Relaxed structures: P-62m Pd2Si(0001) on P-3m1 MgO2H2(0001)

1 cell of Pd2Si(0001) on 4 of MgO2H2(0001), with [11-20] along [11-20]; the film is strained by −3.5% and −3.5% in the plane and +5.9% along its normal. The learned potential PET-MAD placed the film on the substrate, for up to three pairs of terminations. DFT then relaxed up to 6 Å on each side of the interface, with the rest of the substrate held and the rest of the film rigid, and the same atoms of each slab alone.

The strained slab of P-62m Pd2Si(0001) alone (24 Pd and 12 Si atoms), relaxed in r2SCAN+rVV10:
36
Lattice="6.2395 0 0 -3.1197 5.4035 0 0 0 25.92" pbc="T T F"
Pd 3.984 0.349 6.5
Pd 1.48 1.778 6.5
Pd 3.969 3.232 6.499
Si 0.024 3.588 6.712
Si -3.095 5.388 6.806
Pd -0.625 1.813 8.343
Si 3.145 1.787 8.285
Pd 1.882 3.91 8.344
Pd -1.186 5.035 8.343
Pd 3.962 0.382 10.172
Pd 1.519 1.777 10.17
Pd 3.95 3.197 10.17
Si 0.023 3.585 10.283
Si -3.097 5.386 10.295
Pd -0.606 1.78 12.027
Si 3.145 1.786 12.027
Pd 1.907 3.943 12.027
Pd -1.227 5.04 12.027
Pd 3.957 0.379 13.875
Pd 1.522 1.786 13.876
Pd 3.957 3.193 13.875
Si 0.026 3.587 13.877
Si -3.095 5.389 13.877
Pd -0.6 1.786 15.691
Si 3.145 1.786 15.7
Pd 1.897 3.946 15.691
Pd -1.227 5.033 15.691
Pd 3.96 0.37 17.515
Pd 1.511 1.791 17.515
Pd 3.966 3.201 17.515
Si 0.025 3.588 17.741
Si -3.093 5.389 17.711
Pd -0.672 1.777 19.287
Pd 1.942 3.889 19.286
Pd -1.193 5.099 19.284
Si 3.145 1.788 19.415

The interface (32 H, 16 Mg, 32 O, 24 Pd and 12 Si atoms), relaxed in r2SCAN+rVV10:
116
Lattice="6.2395 0 0 -3.1197 5.4035 0 0 0 46.08" pbc="T T F"
H 1.571 0.891 6.706
H 4.691 0.891 6.706
H 0.011 3.593 6.706
H 3.131 3.593 6.706
O 1.565 0.896 7.661
O 4.685 0.896 7.661
O 0.005 3.598 7.661
O 3.125 3.598 7.661
Mg -1.555 2.698 8.684
Mg 1.565 2.698 8.684
Mg -3.115 5.399 8.684
Mg 0.005 5.399 8.684
O 0.007 1.796 9.731
O 3.126 1.796 9.731
O -1.553 4.498 9.731
O 1.567 4.498 9.731
H 0.002 1.798 10.69
H 3.122 1.798 10.69
H -1.558 4.5 10.69
H 1.562 4.5 10.69
H 1.56 0.901 11.311
H 4.68 0.901 11.311
H 0 3.602 11.311
H 3.12 3.602 11.311
O 1.56 0.901 12.276
O 4.68 0.901 12.276
O 0 3.602 12.276
O 3.12 3.602 12.276
Mg 0 0 13.313
Mg 3.12 0 13.313
Mg -1.56 2.702 13.313
Mg 1.56 2.702 13.313
O 0 1.801 14.351
O 3.12 1.801 14.351
O -1.56 4.503 14.351
O 1.56 4.503 14.351
H 0 1.801 15.316
H 3.12 1.801 15.316
H -1.56 4.503 15.316
H 1.56 4.503 15.316
H 1.56 0.901 15.884
H 4.68 0.901 15.884
H 0 3.602 15.884
H 3.12 3.602 15.884
O 1.56 0.901 16.849
O 4.68 0.901 16.849
O 0 3.602 16.849
O 3.12 3.602 16.849
Mg 0 0 17.887
Mg 3.12 0 17.887
Mg -1.56 2.702 17.887
Mg 1.56 2.702 17.887
O 0 1.801 18.925
O 3.12 1.801 18.925
O -1.56 4.503 18.925
O 1.56 4.503 18.925
H -0.01 1.789 19.886
H 3.115 1.818 19.886
H -1.543 4.501 19.886
H 1.56 4.504 19.886
H 1.56 0.903 20.517
H 4.658 0.892 20.505
H 0.022 3.589 20.505
H 3.123 3.632 20.506
O 1.562 0.903 21.477
O 4.677 0.899 21.465
O 0.008 3.603 21.466
O 3.121 3.611 21.466
Mg 0.003 0 22.518
Mg 3.124 0.005 22.517
Mg -1.558 2.704 22.496
Mg 1.559 2.705 22.519
O -0.011 1.806 23.537
O 3.129 1.814 23.535
O -1.553 4.494 23.537
O 1.561 4.506 23.549
H -0.108 1.698 24.487
H 3.088 1.955 24.485
H -1.403 4.462 24.486
H 1.561 4.501 24.513
Pd 4 0.774 26.53
Si 1.581 0.902 26.494
Pd 0.494 3.069 26.527
Pd 3.371 4.276 26.532
Si -1.535 2.705 27.861
Pd -0.07 0.962 28.335
Pd 2.46 2.304 28.331
Si 1.581 4.508 28.282
Pd -0.767 4.845 28.333
Si 1.583 0.904 30.148
Pd 4.059 0.831 30.174
Pd 0.411 3.088 30.172
Pd 3.396 4.194 30.174
Pd -0.042 0.901 31.995
Pd 2.393 2.309 31.994
Si -1.538 2.702 31.996
Si 1.581 4.505 31.996
Pd -0.727 4.898 31.995
Si 1.581 0.902 33.843
Pd 4.069 0.896 33.842
Pd 0.343 3.058 33.843
Pd 3.449 4.155 33.843
Si -1.539 2.704 35.62
Si 1.583 4.505 35.623
Pd -0.042 0.905 35.687
Pd 2.395 2.308 35.685
Pd -0.728 4.899 35.686
Pd 4.043 0.902 37.513
Pd 0.351 3.035 37.513
Pd 3.466 4.175 37.511
Si 1.581 0.902 37.587
Si -1.541 2.704 39.1
Si 1.578 4.504 39.103
Pd -0.082 0.902 39.367
Pd 2.411 2.34 39.369
Pd -0.711 4.866 39.368

The strained slab of P-62m Pd2Si(0001) alone (24 Pd and 12 Si atoms), relaxed in r2SCAN+rVV10:
36
Lattice="6.2395 0 0 -3.1197 5.4035 0 0 0 25.92" pbc="T T F"
Si 1.584 0.904 6.498
Pd 4.008 0.877 6.612
Pd 0.405 3.023 6.611
Pd 3.46 4.223 6.616
Si -1.533 2.707 8.117
Si 1.584 4.51 8.226
Pd -0.056 0.921 8.391
Pd 2.419 2.316 8.385
Pd -0.733 4.878 8.389
Si 1.586 0.906 10.201
Pd 4.067 0.878 10.222
Pd 0.375 3.074 10.221
Pd 3.433 4.169 10.221
Pd -0.039 0.903 12.042
Pd 2.396 2.312 12.04
Si -1.535 2.705 12.042
Si 1.584 4.507 12.042
Pd -0.724 4.901 12.041
Si 1.584 0.904 13.889
Pd 4.072 0.898 13.889
Pd 0.346 3.061 13.889
Pd 3.451 4.158 13.889
Pd -0.04 0.907 15.733
Pd 2.397 2.31 15.731
Si -1.536 2.707 15.666
Si 1.585 4.508 15.67
Pd -0.725 4.901 15.733
Si 1.584 0.904 17.633
Pd 4.045 0.904 17.559
Pd 0.354 3.037 17.559
Pd 3.469 4.177 17.558
Si -1.538 2.706 19.146
Si 1.581 4.506 19.149
Pd -0.08 0.904 19.413
Pd 2.414 2.342 19.416
Pd -0.708 4.868 19.414
